Relaxed point defects in BiGaTeO6 (P312)

Each is one defect in a periodic cell, named by the atoms that it adds and removes. Nearby atoms may have rearranged, and its site needn't be the most stable one. Unless it was free, the lattice is the bulk crystal's, which may come from another functional.

Ga in place of one O atom (Bi8Ga9O47Te8, charge +4, atomic moments summing to 0.8 μB), loosely relaxed in r2SCAN:
72
Lattice="0 0 10.0216 5.1629 8.9424 0 -5.1629 8.9424 0" pbc="T T T"
Bi 2.571 4.519 0.006
Bi 0.208 9.129 0.06
O -1.154 7.378 1.343
O 1.655 2.872 1.403
O -0.734 4.527 1.399
O 1.493 6.204 1.35
O -3.535 6.516 1.352
O 4.154 7.339 1.428
O -0.902 10.634 1.425
O 4.135 10.625 1.422
O 1.651 11.679 1.443
O -0.573 13.531 1.358
O 1.963 9.016 1.461
Ga 0.016 3.019 2.495
Te -0.036 5.958 2.455
Ga 2.516 7.451 2.537
Te -2.553 10.503 2.502
Ga 0.019 12.011 2.518
Te -0.055 14.997 2.469
Te 2.592 10.438 2.598
Ga -2.575 7.407 2.872
O 0.68 4.556 3.529
O 0.803 7.34 3.496
O 0.772 13.578 3.47
O -1.64 15.034 3.547
O -1.615 2.799 3.604
O -1.581 6.042 3.607
O -1.923 8.982 3.634
O -4.192 10.62 3.578
O 1 10.664 3.634
O -1.629 11.766 3.575
O 0.841 16.3 3.586
O 3.213 8.97 3.65
Bi -0.049 0.096 5.032
Bi 2.548 4.479 5.042
Bi 0.036 8.998 5.037
Bi 2.581 13.331 5.038
O 1.607 6.121 6.449
O -0.891 7.285 6.439
O 4.155 10.651 6.45
O 1.548 15.022 6.38
O -0.699 4.551 6.504
O -3.251 9.013 6.481
O 1.927 8.978 6.49
O -3.469 11.738 6.523
O 1.606 11.735 6.454
O -0.716 13.452 6.472
O -0.862 16.284 6.536
O -0.98 10.458 6.631
Ga -2.599 7.425 7.233
Ga 0.032 3.03 7.526
Te 0.033 5.996 7.545
Ga 2.599 7.432 7.534
Te 2.57 10.46 7.488
Te 0.007 14.888 7.537
Te -2.622 10.411 7.636
Ga -0.064 11.93 7.55
O 0.914 1.624 8.632
O 0.655 4.542 8.633
O -1.67 6.133 8.616
O 0.93 7.298 8.606
O 3.541 11.701 8.632
O 0.672 13.431 8.591
O -1.55 15.092 8.639
O -4.098 7.238 8.652
O 3.215 9.014 8.657
O 1.06 10.691 8.67
O -1.676 11.687 8.707
O -2.028 8.839 8.832
Ga -2.502 7.249 9.919
Bi 4.908 9.06 10.008
Bi 2.533 13.077 10.005

Ga in place of one O atom (Bi8Ga9O47Te8, charge -2, atomic moments summing to 0.9 μB), loosely relaxed in r2SCAN:
72
Lattice="0 0 10.0216 5.1629 8.9424 0 -5.1629 8.9424 0" pbc="T T T"
Bi 4.635 9.193 0.014
Ga -3.157 8.033 0.123
Bi 0.231 8.799 0.062
O -3.029 6.52 1.133
O 1.646 2.886 1.282
O -0.822 10.448 1.257
O -1.026 1.895 1.444
O -0.885 13.295 1.414
O -0.549 4.667 1.492
O 1.661 6.327 1.534
O 4.193 7.35 1.497
O 2.101 9.102 1.505
O 1.683 11.847 1.583
O -0.729 7.461 1.692
Te -2.629 10.29 2.201
Ga -0.066 11.825 2.449
Ga 0.105 3.106 2.511
Te -0.049 14.8 2.488
Te 0.162 6.061 2.644
Te 2.626 10.537 2.641
Ga 2.679 7.559 2.679
Ga -2.474 7.294 2.828
O -4.216 10.56 3.412
O -1.733 11.507 3.383
O 0.873 4.545 3.601
O -1.972 8.933 3.566
O 0.991 10.518 3.633
O -1.585 15.029 3.645
O -1.61 2.913 3.66
O -1.461 6.006 3.707
O -4.157 7.337 3.694
O 3.392 9.099 3.664
O 1.021 7.355 3.781
O 0.369 13.169 3.816
Bi -4.883 8.998 4.99
Bi -0.186 9.098 5.039
Bi -2.347 13.18 4.964
Bi 2.356 13.351 5.004
O -0.707 4.382 6.309
O -2.973 8.879 6.347
O -1.054 10.928 6.293
O 1.511 2.644 6.39
O 1.707 5.883 6.381
O -3.554 6.164 6.425
O -0.78 7.188 6.422
O 1.728 8.929 6.401
O 3.955 10.52 6.39
O 1.541 11.785 6.416
O -0.6 13.614 6.458
O -0.866 16.347 6.469
Ga -0.157 2.84 7.444
Te 0.058 5.755 7.4
Ga -2.411 7.398 7.414
Ga 2.544 7.37 7.387
Te 2.388 10.409 7.442
Te 0.05 15.026 7.537
Te -2.61 10.494 7.58
Ga -0.087 12.078 7.568
O -1.597 5.862 8.421
O 0.64 1.495 8.543
O 0.567 4.307 8.523
O 0.972 7.004 8.528
O 0.79 10.587 8.501
O -4.127 7.396 8.558
O 2.93 8.94 8.562
O 3.321 11.663 8.578
O -1.715 12.158 8.562
O 0.768 13.58 8.614
O -1.498 15.202 8.621
O -1.743 8.398 9.046
Bi -2.443 4.489 10.005
Bi 2.546 4.579 10.019

Ga in place of one Bi atom (Bi7Ga9O48Te8, charge -2), loosely relaxed in r2SCAN:
72
Lattice="0 0 10.0216 5.1629 8.9424 0 -5.1629 8.9424 0" pbc="T T T"
Bi -2.575 4.543 0.026
Bi -2.52 13.353 0.036
Ga 4.098 9.049 0.252
O 4.07 7.568 1.213
O 4.142 10.566 1.35
O -0.689 13.257 1.285
O -0.63 4.509 1.431
O 1.61 6.131 1.446
O -0.886 7.283 1.429
O 1.926 9.066 1.351
O -0.986 10.499 1.423
O 1.668 11.771 1.449
O -3.35 6.043 1.46
O -3.25 8.948 1.486
O -3.487 11.741 1.45
Ga 0.038 2.986 2.496
Te 0.026 5.979 2.508
Ga -2.553 7.469 2.519
Ga 2.586 7.478 2.517
Te -2.595 10.384 2.497
Te 2.545 10.462 2.528
Ga -0.041 11.899 2.47
Te 0.042 14.907 2.48
O 3.529 11.758 3.523
O 0.694 4.525 3.584
O -1.544 6.11 3.598
O 0.877 7.353 3.551
O -1.853 8.99 3.635
O 3.231 9.024 3.571
O -4.195 10.561 3.575
O 0.954 10.559 3.573
O -1.673 11.706 3.55
O 0.65 13.367 3.601
O 3.382 6.193 3.722
O -4.058 7.272 3.75
Bi 2.603 4.554 4.968
Bi -5.078 8.855 4.992
Bi -0.056 8.944 5.036
Bi 2.519 13.46 5.003
O -0.709 4.507 6.439
O 1.566 6.121 6.402
O -3.259 8.954 6.449
O 4.148 10.591 6.426
O -3.539 11.729 6.449
O 1.619 11.736 6.411
O 1.608 15.009 6.45
O -0.948 7.274 6.46
O 1.95 8.958 6.495
O -1.051 10.577 6.471
O -0.66 13.462 6.456
O -0.906 16.208 6.475
Ga -0.007 2.957 7.541
Te -0.012 5.94 7.506
Ga 2.588 7.41 7.513
Te 2.58 10.465 7.488
Ga -0.037 11.914 7.513
Ga -2.629 7.448 7.571
Te -2.672 10.443 7.559
Te 0.017 14.898 7.565
O 0.937 1.623 8.624
O 0.63 4.508 8.581
O -1.586 6.135 8.613
O 0.929 7.254 8.572
O -1.916 8.982 8.588
O 3.276 8.991 8.639
O 0.98 10.55 8.563
O -1.659 11.712 8.628
O 3.483 11.717 8.595
O 0.665 13.411 8.607
O -1.622 15 8.573
O 0.921 16.164 8.617
Bi -0.077 8.929 9.994

Ga in place of one Bi atom (Bi7Ga9O48Te8, charge -1, atomic moments summing to 0.9 μB), loosely relaxed in r2SCAN:
72
Lattice="0 0 10.0216 5.1629 8.9424 0 -5.1629 8.9424 0" pbc="T T T"
Bi -2.592 4.536 0.015
Bi -2.566 13.37 0.016
Ga 4.171 8.976 0.273
O 4.144 7.481 1.286
O 1.966 9.017 1.343
O -0.648 4.495 1.431
O -3.458 6.077 1.432
O 1.589 6.12 1.437
O -0.911 7.264 1.428
O 4.162 10.505 1.357
O -0.99 10.561 1.418
O 1.669 11.757 1.437
O -0.687 13.374 1.356
O -3.238 8.968 1.464
O -3.488 11.759 1.462
Ga 0.031 2.976 2.494
Te 0.003 5.96 2.511
Ga -2.578 7.474 2.491
Ga 2.554 7.462 2.519
Te -2.591 10.395 2.496
Te 2.55 10.441 2.516
Ga -0.028 11.918 2.481
Te 0.018 14.914 2.483
O 3.53 11.726 3.521
O 0.675 4.515 3.594
O -1.586 6.104 3.582
O 3.491 6.15 3.593
O 0.887 7.309 3.568
O -1.865 8.98 3.626
O 3.213 8.996 3.58
O -4.187 10.568 3.582
O 0.955 10.555 3.558
O -1.665 11.713 3.571
O 0.643 13.418 3.586
O -4.162 7.28 3.653
Bi -5.12 8.902 5.014
Bi -0.061 8.944 5.029
Bi -2.566 13.429 4.995
Bi 2.538 13.452 5.018
O 1.567 6.113 6.416
O -3.26 8.976 6.442
O 1.646 11.733 6.445
O -3.51 11.767 6.434
O 1.602 15.02 6.429
O -0.707 4.511 6.45
O -0.95 7.282 6.452
O 1.961 8.963 6.52
O -1.029 10.583 6.462
O 4.166 10.586 6.451
O -0.66 13.449 6.453
O -0.924 16.204 6.459
Ga 0.005 2.972 7.549
Te -0.014 5.96 7.508
Ga 2.585 7.411 7.523
Te -2.644 10.451 7.549
Te 2.593 10.455 7.528
Ga -0.014 11.913 7.524
Te 0.008 14.903 7.548
Ga -2.635 7.459 7.563
O 0.641 4.525 8.591
O -1.596 6.132 8.603
O 0.92 7.269 8.584
O -1.903 8.985 8.581
O 0.987 10.548 8.594
O -4.195 10.602 8.604
O -1.647 11.726 8.62
O 3.494 11.734 8.613
O 0.668 13.423 8.605
O -1.625 15.004 8.576
O 0.911 16.176 8.596
O 3.298 8.977 8.685
Bi -0.093 8.934 9.993

Ga in place of one Bi atom (Bi7Ga9O48Te8, charge -3, atomic moments summing to 0.9 μB), loosely relaxed in r2SCAN:
72
Lattice="0 0 10.0216 5.1629 8.9424 0 -5.1629 8.9424 0" pbc="T T T"
Bi -2.574 4.485 0.043
Bi -0.027 8.902 0.037
Ga 4.728 9.235 0.017
Bi -2.547 13.366 0.05
O 4.177 7.846 1.094
O -0.86 1.756 1.179
O -0.735 13.252 1.268
O -0.58 4.57 1.422
O 1.603 11.813 1.385
O -3.367 6.045 1.452
O 1.642 6.166 1.456
O -0.887 7.295 1.469
O -3.268 8.962 1.472
O 1.722 8.982 1.45
O -0.981 10.476 1.454
O -3.44 11.765 1.463
Ga 0.035 2.995 2.443
Ga 2.672 7.532 2.399
Te 0.028 14.946 2.391
Te 0.058 6.005 2.54
Ga -2.562 7.46 2.519
Te -2.594 10.388 2.51
Te 2.572 10.467 2.474
Ga -0.044 11.916 2.466
O -1.574 2.931 3.549
O 0.622 13.456 3.518
O 0.746 4.537 3.576
O -1.549 6.085 3.605
O 0.892 7.344 3.607
O 3.26 8.925 3.634
O -1.881 8.97 3.634
O -4.202 10.564 3.565
O 0.958 10.637 3.606
O -1.669 11.698 3.573
O 3.395 6.171 3.674
O -4.12 7.254 3.678
Bi 2.614 4.605 4.935
Bi 2.55 13.4 4.941
Bi -0.004 17.774 4.949
Bi -0.02 8.993 5
O -0.716 4.51 6.389
O 1.582 6.101 6.428
O 4.109 10.581 6.416
O 1.581 11.687 6.426
O -0.93 7.285 6.457
O -3.291 8.924 6.484
O 1.907 8.919 6.521
O -1.1 10.543 6.535
O -0.669 13.437 6.489
O 1.593 15.007 6.473
O -0.932 16.179 6.479
O 1.564 2.718 6.599
Ga -0.079 2.95 7.538
Te -0.022 5.938 7.492
Te 2.55 10.424 7.511
Ga -0.076 11.879 7.539
Ga -2.632 7.416 7.563
Ga 2.596 7.418 7.579
Te -2.706 10.35 7.635
Te 0.014 14.884 7.576
O 0.572 4.475 8.571
O -1.595 6.11 8.592
O 0.937 7.203 8.604
O -1.97 8.916 8.65
O 0.961 10.543 8.597
O 3.434 11.758 8.556
O 0.653 13.393 8.634
O -1.619 14.983 8.592
O 0.886 16.182 8.638
O 0.802 1.449 8.734
O 3.311 9.027 8.65
O -1.732 11.659 8.699

Ga in place of one Te atom (Bi8Ga9O48Te7, charge -5), loosely relaxed in r2SCAN:
72
Lattice="0 0 10.0216 5.1629 8.9424 0 -5.1629 8.9424 0" pbc="T T T"
Bi 2.514 13.37 0.035
Bi 2.513 4.351 0.096
Bi -5.021 9.019 0.136
Bi -0.027 9.042 0.139
O -0.815 1.699 1.304
O 1.518 11.896 1.333
O -0.678 4.514 1.437
O 1.602 6.044 1.441
O -0.913 7.262 1.433
O 1.836 8.812 1.369
O -3.255 8.93 1.402
O -0.956 10.578 1.403
O -3.485 11.817 1.423
O -0.715 13.481 1.42
O 1.603 15.033 1.432
O -0.894 16.216 1.459
Ga 0.091 2.944 2.507
Te -0.003 5.944 2.501
Ga 2.583 7.43 2.506
Ga -2.579 7.53 2.504
Ga -2.584 10.429 2.507
Te 2.579 10.453 2.505
Ga -0.102 11.888 2.497
Te 0.012 14.886 2.502
O 0.715 4.536 3.582
O -1.602 6.086 3.563
O 0.905 7.254 3.562
O -1.904 8.931 3.608
O -4.227 10.56 3.591
O -1.672 11.806 3.605
O 0.682 13.45 3.561
O -1.598 14.977 3.556
O 0.927 16.186 3.584
O -1.523 2.963 3.683
O 3.315 8.804 3.658
O 0.809 10.619 3.67
Bi 0.018 0.081 4.871
Bi -0.138 9.004 4.873
Bi -2.51 13.295 4.91
Bi -2.507 4.437 4.971
O -0.653 4.505 6.434
O 1.576 6.118 6.445
O -0.955 7.238 6.433
O -3.22 8.979 6.438
O 1.917 8.982 6.439
O -0.996 10.605 6.424
O 4.18 10.594 6.437
O -0.634 13.435 6.434
O 1.573 15.064 6.44
O -0.936 16.199 6.434
O -3.503 11.725 6.451
O 1.684 11.74 6.451
Ga -0.011 2.984 7.515
Te 0.012 5.984 7.52
Ga -2.584 7.433 7.516
Ga 2.579 7.448 7.518
Te -2.576 10.414 7.512
Te 2.586 10.395 7.514
Ga 0.016 11.926 7.509
Te -0.012 14.927 7.513
O 0.635 4.493 8.596
O -1.583 6.106 8.583
O 0.934 7.249 8.608
O -1.941 8.975 8.591
O 3.248 8.98 8.592
O -4.161 10.604 8.595
O 0.987 10.592 8.585
O -1.642 11.709 8.583
O 3.492 11.731 8.58
O 0.659 13.446 8.593
O -1.585 15.043 8.583
O 0.955 16.174 8.604

Ga in place of one Te atom (Bi8Ga9O48Te7, charge -3), relaxed in r2SCAN:
72
Lattice="0 0 10.0216 5.1629 8.9424 0 -5.1629 8.9424 0" pbc="T T T"
Bi 2.506 4.34 0.1
Bi -5.008 8.939 0.105
Bi -0.075 9.075 0.104
O 1.623 2.836 1.402
O -0.689 4.505 1.428
O 1.592 6.09 1.442
O -0.916 7.266 1.434
O -3.259 8.927 1.392
O 1.899 8.986 1.442
O -0.941 10.597 1.39
O 4.164 10.582 1.424
O 1.672 11.763 1.437
O -0.658 13.456 1.422
O 1.606 15.033 1.43
O -0.901 16.225 1.453
Ga 0.067 2.939 2.504
Te -0.015 5.949 2.503
Ga 2.581 7.45 2.504
Ga -2.582 7.53 2.505
Ga -2.582 10.431 2.504
Te 2.583 10.448 2.504
Ga -0.07 11.881 2.502
Te 0.019 14.89 2.504
O 0.935 1.643 3.606
O 0.661 4.513 3.583
O -1.609 6.081 3.57
O 0.91 7.271 3.566
O -1.903 8.927 3.616
O 3.265 8.986 3.565
O 0.992 10.57 3.574
O -1.617 11.768 3.616
O 3.497 11.752 3.579
O 0.691 13.444 3.576
O -1.597 15.02 3.555
O 0.923 16.193 3.586
Bi 0.073 0.126 4.908
Bi -0.154 8.937 4.904
Bi -2.503 13.277 4.903
Bi 2.581 13.411 5.015
O -0.672 4.514 6.442
O 1.586 6.111 6.432
O -0.948 7.258 6.433
O -3.234 8.979 6.437
O 1.921 8.982 6.432
O -0.998 10.591 6.436
O 4.175 10.61 6.426
O -3.506 11.729 6.443
O -0.639 13.432 6.425
O 1.588 15.042 6.442
O -0.915 16.21 6.442
O 1.673 11.743 6.451
Ga -0.012 2.984 7.515
Te 0.032 5.975 7.513
Ga -2.582 7.437 7.515
Ga 2.581 7.45 7.515
Te -2.58 10.429 7.515
Te 2.583 10.395 7.515
Ga 0.01 11.927 7.514
Te -0.027 14.918 7.515
O 0.642 4.488 8.601
O -1.591 6.089 8.578
O 0.924 7.254 8.597
O -1.927 8.979 8.592
O 3.244 8.981 8.596
O -4.168 10.582 8.586
O 0.982 10.601 8.595
O -1.65 11.72 8.593
O 3.497 11.733 8.588
O 0.674 13.456 8.585
O -1.59 15.041 8.589
O 0.954 16.189 8.606
Bi 2.581 13.411 10.013

Bi in place of one O atom (Bi9Ga8O47Te8, charge +1), loosely relaxed in r2SCAN:
72
Lattice="0 0 10.0216 5.1629 8.9424 0 -5.1629 8.9424 0" pbc="T T T"
Bi 4.748 9.135 0.009
Bi 0.274 8.944 0.054
Bi -2.874 8.009 0.233
O -0.74 10.559 1.268
O -0.669 13.518 1.346
O 2.034 9.09 1.445
O -3.436 11.837 1.387
O 1.78 11.846 1.433
O -0.933 1.786 1.477
O -0.593 4.568 1.531
O 1.565 6.268 1.471
O 4.239 7.352 1.473
O -3.484 6.183 1.566
O -0.969 7.314 1.834
Te -2.526 10.334 2.377
Ga 0.022 11.95 2.367
Ga 0.142 3.039 2.543
Te -0.042 14.924 2.504
Ga 2.592 7.517 2.596
Te 2.654 10.547 2.569
Te 0.086 5.968 2.661
Ga -2.489 7.233 3.154
O -1.586 11.604 3.445
O -4.138 10.577 3.528
O 0.623 13.457 3.527
O 0.843 4.515 3.637
O 3.285 9.052 3.591
O 1.058 10.703 3.573
O -1.62 15.048 3.582
O -1.539 2.833 3.655
O 0.986 7.312 3.729
O 0.861 16.216 3.67
O -1.99 8.903 3.793
O -1.474 5.874 3.877
Bi 0.009 0.111 4.994
Bi -0.017 9.068 4.986
Bi -2.469 13.291 4.988
Bi 2.492 13.241 5.069
O -0.831 7.292 6.32
O 1.863 8.902 6.337
O 1.594 15.059 6.32
O 1.535 2.807 6.39
O -0.77 4.45 6.401
O 1.619 5.922 6.365
O -3.252 9.027 6.352
O 4.051 10.567 6.438
O -1.074 10.712 6.425
O -0.599 13.454 6.448
O -0.884 16.227 6.407
O 1.522 11.647 6.475
Ga -2.526 7.467 7.214
Te -0.009 5.903 7.422
Ga 2.572 7.33 7.377
Ga -0.111 2.942 7.495
Te 2.45 10.335 7.467
Te -2.662 10.498 7.468
Te 0.046 14.919 7.481
Ga -0.083 11.957 7.611
O -1.643 6.128 8.42
O 0.885 1.591 8.528
O 0.959 7.13 8.489
O -4.158 7.332 8.477
O 2.988 8.865 8.524
O -1.883 9.035 8.467
O 0.512 4.445 8.588
O 0.882 10.538 8.612
O 3.404 11.61 8.621
O -1.785 11.823 8.593
O 0.759 13.474 8.591
O -1.53 15.053 8.553
Bi -2.451 4.373 9.949
Bi 2.484 4.536 10.02

Bi in place of one O atom (Bi9Ga8O47Te8, charge +3), loosely relaxed in r2SCAN:
72
Lattice="0 0 10.0216 5.1629 8.9424 0 -5.1629 8.9424 0" pbc="T T T"
Bi 2.535 4.493 0.014
Bi 0.329 9.103 0.034
Bi -2.66 7.67 0.1
O -0.841 10.549 1.294
O -1.023 1.777 1.4
O 1.651 2.881 1.371
O 1.558 6.214 1.403
O 2.086 9.044 1.374
O 1.675 11.744 1.423
O -0.632 13.5 1.367
O -0.669 4.55 1.491
O -0.869 16.281 1.467
O -3.464 6.136 1.598
O -1.028 7.301 1.642
Te -2.617 10.317 2.341
Ga -0.052 11.926 2.433
Ga 0.078 3.027 2.525
Ga 2.594 7.471 2.535
Te -0.032 14.904 2.526
Te 0.057 5.957 2.566
Te 2.608 10.493 2.573
Ga -2.512 7.275 3.13
O -1.69 11.612 3.43
O -4.214 10.567 3.53
O -1.603 2.816 3.615
O 0.786 4.521 3.588
O 0.924 7.334 3.582
O 3.239 9.012 3.59
O 0.993 10.624 3.559
O 0.615 13.436 3.57
O -1.633 15.039 3.559
O -1.92 8.918 3.729
O 0.867 16.2 3.681
O -1.456 5.947 3.803
Bi -0.023 0.114 4.98
Bi -0.007 9.023 4.979
Bi -2.519 13.314 4.966
Bi 2.521 13.291 5.057
O -3.248 9.057 6.336
O 1.594 2.842 6.44
O 1.59 5.983 6.417
O -0.865 7.251 6.359
O 1.913 8.939 6.448
O 4.129 10.618 6.445
O -1.023 10.671 6.415
O -0.64 13.467 6.44
O 1.58 15.053 6.354
O -0.899 16.246 6.448
O 1.597 11.702 6.464
O -0.821 4.508 6.554
Ga -2.562 7.489 7.153
Ga 2.581 7.349 7.435
Ga -0.02 2.996 7.537
Te 0.005 5.961 7.507
Te 2.54 10.404 7.463
Te -2.61 10.486 7.473
Ga -0.058 11.972 7.549
Te 0.015 14.915 7.493
O -1.84 8.986 8.445
O 0.953 7.236 8.543
O -4.188 7.353 8.502
O -1.675 6.259 8.61
O 3.118 8.949 8.63
O -4.209 10.531 8.563
O 0.996 10.639 8.627
O -1.711 11.762 8.599
O 0.739 13.481 8.581
O -1.54 15.078 8.594
O 0.554 4.511 8.655
O 3.523 11.581 8.673
Bi 4.767 9.161 9.989
Bi 2.64 13.147 10.02

Bi in place of one O atom (Bi9Ga8O47Te8, charge +5), loosely relaxed in r2SCAN:
72
Lattice="0 0 10.0216 5.1629 8.9424 0 -5.1629 8.9424 0" pbc="T T T"
Bi -2.699 7.681 0.046
Bi 0.309 9.132 0.002
Bi 2.623 13.084 0.023
O 1.609 6.142 1.346
O 2.048 8.997 1.348
O 4.069 10.721 1.401
O -3.552 11.546 1.399
O 1.57 11.647 1.408
O -0.641 13.473 1.393
O -0.824 16.28 1.382
O -0.671 4.508 1.457
O -3.427 6.068 1.486
O -1.06 10.585 1.516
O -0.998 7.277 1.563
Ga 2.632 7.437 2.445
Ga -0.017 2.983 2.533
Te 0.102 5.914 2.505
Ga 0.001 11.989 2.535
Te 0.012 14.926 2.464
Te 2.55 10.444 2.575
Te -2.544 10.607 2.703
Ga -2.462 7.235 2.983
O 0.807 4.449 3.518
O 0.994 7.258 3.541
O -1.997 8.985 3.511
O 0.719 13.496 3.538
O -1.549 15.1 3.539
O 3.221 8.978 3.561
O -4.227 10.506 3.578
O 0.95 10.579 3.598
O 3.496 11.733 3.608
O 0.94 16.244 3.555
O -1.62 11.853 3.71
O -1.392 5.993 3.774
Bi 0.1 8.926 5.038
Bi 5.053 8.905 5.022
Bi 2.593 4.639 5.082
Bi 2.566 13.339 5.053
O -3.265 9.098 6.247
O 1.519 15.069 6.34
O 1.671 2.922 6.427
O -0.918 7.237 6.419
O 1.914 8.952 6.418
O -0.953 10.587 6.394
O 4.178 10.603 6.405
O 1.65 11.734 6.438
O -0.66 13.44 6.445
O 1.507 6.109 6.527
O -0.975 16.183 6.489
O -0.832 4.54 6.634
Ga -2.645 7.526 7.1
Te 2.59 10.429 7.429
Te -2.577 10.493 7.412
Ga 0.031 3.024 7.514
Ga 2.545 7.378 7.545
Ga -0.016 11.937 7.503
Te -0.008 14.875 7.52
Te -0.064 6.001 7.617
O -1.883 8.938 8.383
O -4.233 7.364 8.495
O -4.161 10.565 8.515
O 0.873 7.339 8.646
O 3.13 8.945 8.593
O 1.051 10.636 8.592
O -1.637 11.698 8.581
O 0.73 13.462 8.585
O -1.593 15.007 8.632
O 0.584 4.557 8.698
O -1.76 6.248 8.708
O 3.602 11.531 8.672
Bi 4.778 9.254 9.94
Bi -2.556 13.391 9.988

Bi in place of one O atom (Bi9Ga8O47Te8, charge -1), loosely relaxed in r2SCAN:
72
Lattice="0 0 10.0216 5.1629 8.9424 0 -5.1629 8.9424 0" pbc="T T T"
Bi 2.45 4.368 0.048
Bi -2.3 4.477 0.014
Bi 4.703 9.259 0.018
Bi 0.157 8.879 0.097
Bi -2.849 8.205 0.233
O -2.918 6.271 1.277
O 4.132 7.687 1.409
O -0.841 10.48 1.408
O -3.545 11.669 1.428
O -1.044 13.27 1.401
O -1.065 1.884 1.512
O -0.467 4.569 1.536
O 1.709 6.218 1.507
O 1.888 9.191 1.531
O 1.671 11.967 1.516
O -0.67 7.39 1.846
Te -0.047 14.931 2.34
Ga -0.126 11.94 2.44
Te -2.6 10.245 2.49
Ga 0.093 3.003 2.633
Ga 2.619 7.641 2.563
Te 2.541 10.644 2.612
Te 0.23 5.954 2.678
Ga -2.342 7.186 2.985
O -1.519 15.25 3.546
O -4.111 7.254 3.551
O -4.265 10.476 3.604
O -1.732 11.547 3.566
O 0.404 13.416 3.606
O -1.624 2.935 3.687
O 0.93 4.461 3.653
O 3.197 9.178 3.654
O 0.965 10.754 3.658
O -1.369 5.856 3.807
O 1.11 7.248 3.803
O -1.886 8.835 3.786
Bi -0.026 17.779 4.935
Bi 0.035 9.02 4.994
Bi 2.336 13.318 5.024
Bi -2.335 13.419 4.952
O -3.288 9.081 6.23
O 1.623 2.929 6.309
O -0.889 7.25 6.287
O -1.001 10.732 6.329
O 1.532 15.109 6.342
O -0.857 4.44 6.357
O 1.569 5.891 6.415
O 1.886 8.845 6.395
O 4.124 10.454 6.398
O 1.626 11.644 6.448
O -0.53 13.417 6.512
O -0.98 16.097 6.463
Ga -2.586 7.527 7.176
Te -2.615 10.548 7.333
Ga -0.099 2.925 7.39
Te -0.097 5.876 7.41
Ga 2.524 7.249 7.484
Te 2.521 10.292 7.466
Ga 0.015 11.927 7.624
Te 0.038 14.899 7.582
O -1.874 9.042 8.273
O -1.715 6.182 8.436
O -4.168 10.604 8.427
O 0.869 7.1 8.511
O -4.209 7.384 8.476
O 0.339 4.422 8.566
O 3.031 8.798 8.562
O 0.928 10.5 8.558
O 3.478 11.508 8.585
O -1.698 11.763 8.556
O -1.553 14.963 8.646
O 0.818 13.483 8.651

Bi in place of one O atom (Bi9Ga8O47Te8, charge -3), loosely relaxed in r2SCAN:
72
Lattice="0 0 10.0216 5.1629 8.9424 0 -5.1629 8.9424 0" pbc="T T T"
Bi -2.538 4.477 0.053
Bi 2.631 4.593 0.053
Bi -3.009 8.619 0.349
O -0.742 10.632 1.392
O -0.926 1.721 1.504
O -0.796 7.205 1.528
O 2.079 8.998 1.519
O 1.799 11.794 1.525
O -3.381 12.023 1.484
O -0.705 13.419 1.542
O -0.604 4.542 1.551
O 1.575 14.8 1.625
O -0.933 16.133 1.633
O 1.686 6.141 1.656
Te -2.464 10.458 2.379
Ga 0.11 3.051 2.546
Ga 0.1 11.895 2.53
Ga -2.563 7.356 2.628
Te 2.657 10.439 2.622
Te 0.078 5.991 2.665
Ga 2.615 7.464 2.742
Te -0.044 14.838 2.673
O -4.08 10.653 3.537
O -1.895 8.941 3.556
O -1.556 11.625 3.57
O -1.554 2.792 3.659
O -1.584 6.069 3.668
O 3.365 9 3.689
O 1.065 10.569 3.655
O 0.622 13.374 3.736
O 0.919 16.183 3.699
O 0.7 4.534 3.751
O 0.913 7.363 3.76
O -1.61 14.97 3.79
Bi -2.557 4.433 5.033
Bi -4.998 9.083 5.038
Bi -2.544 13.11 5.136
Bi -0.278 9.009 5.182
O -0.799 6.945 6.178
O -3.024 8.9 6.194
O 1.737 8.947 6.306
O -1.231 11.026 6.341
O 1.418 11.801 6.339
O 1.634 15.037 6.341
O 3.903 10.601 6.351
O -0.85 16.402 6.435
O 1.384 2.657 6.457
O -0.702 4.373 6.459
O 1.707 5.902 6.459
O -0.693 13.656 6.498
Ga -2.381 7.417 7.262
Ga 2.561 7.438 7.364
Te 2.309 10.478 7.372
Te 0.056 5.799 7.483
Te 0.09 15.07 7.504
Ga -0.208 2.857 7.583
Te -2.617 10.407 7.586
Ga -0.149 12.125 7.585
O -1.133 8.817 7.878
O -4.02 7.411 8.429
O -1.561 6.078 8.496
O 0.996 7.083 8.538
O 2.832 9.025 8.468
O 0.763 10.67 8.495
O 3.167 11.788 8.507
O 0.591 4.382 8.642
O 0.732 13.603 8.61
O -1.453 15.312 8.612
O 0.32 1.503 8.701
O -1.697 12.017 8.696
Bi -0.017 8.873 9.85
Bi 4.503 9.06 10
